Relaxed structures: Fm-3m Ag(110) on P63/mmc PdTe(10-10)

2 cells of Ag(110) on 1 of PdTe(10-10), with [001] along [1-210]; the film is strained by +2.1% and −1.1% in the plane and −0.5% along its normal. The learned potential PET-MAD placed the film on the substrate, for up to three pairs of terminations. DFT then relaxed up to 6 Å on each side of the interface, with the rest of the substrate held and the rest of the film rigid, and the same atoms of each slab alone.

The interface (16 Ag, 8 Pd and 8 Te atoms), relaxed in r2SCAN+rVV10:
32
Lattice="4.1701 0 0 0 5.7084 0 0 0 38.4" pbc="T T F"
Te 0.007 1.414 6.898
Pd 2.09 0.009 8.102
Pd 2.092 2.82 8.097
Te 0.005 4.269 9.117
Te 2.086 1.422 10.494
Pd 4.169 2.861 11.625
Pd 0 5.695 11.622
Te 2.085 4.281 12.82
Te 0 1.427 14.024
Pd 2.083 0.008 15.24
Pd 2.082 2.848 15.24
Te 4.165 4.283 16.383
Te 2.07 1.429 17.665
Pd 4.154 0.023 18.745
Pd 4.152 2.837 18.744
Te 2.065 4.284 20.011
Ag 4.138 0.065 21.594
Ag 4.139 2.787 21.591
Ag 2.051 1.429 22.995
Ag 2.052 4.283 23.007
Ag 4.136 0.011 24.434
Ag 4.136 2.851 24.433
Ag 2.05 4.283 25.848
Ag 2.05 1.429 25.862
Ag 4.135 2.853 27.296
Ag 4.135 5.707 27.296
Ag 2.048 1.429 28.704
Ag 2.048 4.283 28.704
Ag 4.132 2.853 30.206
Ag 4.132 5.707 30.206
Ag 2.045 1.425 31.502
Ag 2.045 4.279 31.502

The slab of P63/mmc PdTe(10-10) alone (8 Pd and 8 Te atoms), relaxed in r2SCAN+rVV10:
16
Lattice="4.1701 0 0 0 5.7084 0 0 0 26.88" pbc="T T F"
Te 0.007 1.414 6.908
Pd 2.09 0.009 8.113
Pd 2.092 2.82 8.107
Te 0.005 4.269 9.127
Te 2.086 1.422 10.504
Pd 4.169 2.861 11.635
Pd 0 5.695 11.633
Te 2.085 4.281 12.831
Te 0 1.427 14.034
Pd 2.084 0.005 15.248
Pd 2.085 2.853 15.247
Te 4.17 4.284 16.351
Te 2.084 1.431 17.73
Pd 4.168 2.87 18.742
Pd 4.168 5.701 18.741
Te 2.084 4.287 19.917

The strained slab of Fm-3m Ag(110) alone (16 Ag atoms), relaxed in r2SCAN+rVV10:
16
Lattice="4.1701 0 0 0 5.7084 0 0 0 23.04" pbc="T T F"
Ag 4.125 2.853 6.593
Ag 4.125 5.705 6.597
Ag 2.041 1.428 7.894
Ag 2.042 4.282 7.892
Ag 4.128 0.004 9.397
Ag 4.128 2.859 9.395
Ag 2.043 1.427 10.799
Ag 2.044 4.281 10.799
Ag 4.129 2.849 12.241
Ag 4.129 5.703 12.241
Ag 2.042 1.425 13.649
Ag 2.042 4.279 13.649
Ag 4.126 2.848 15.151
Ag 4.126 5.703 15.151
Ag 2.039 1.42 16.447
Ag 2.039 4.275 16.447
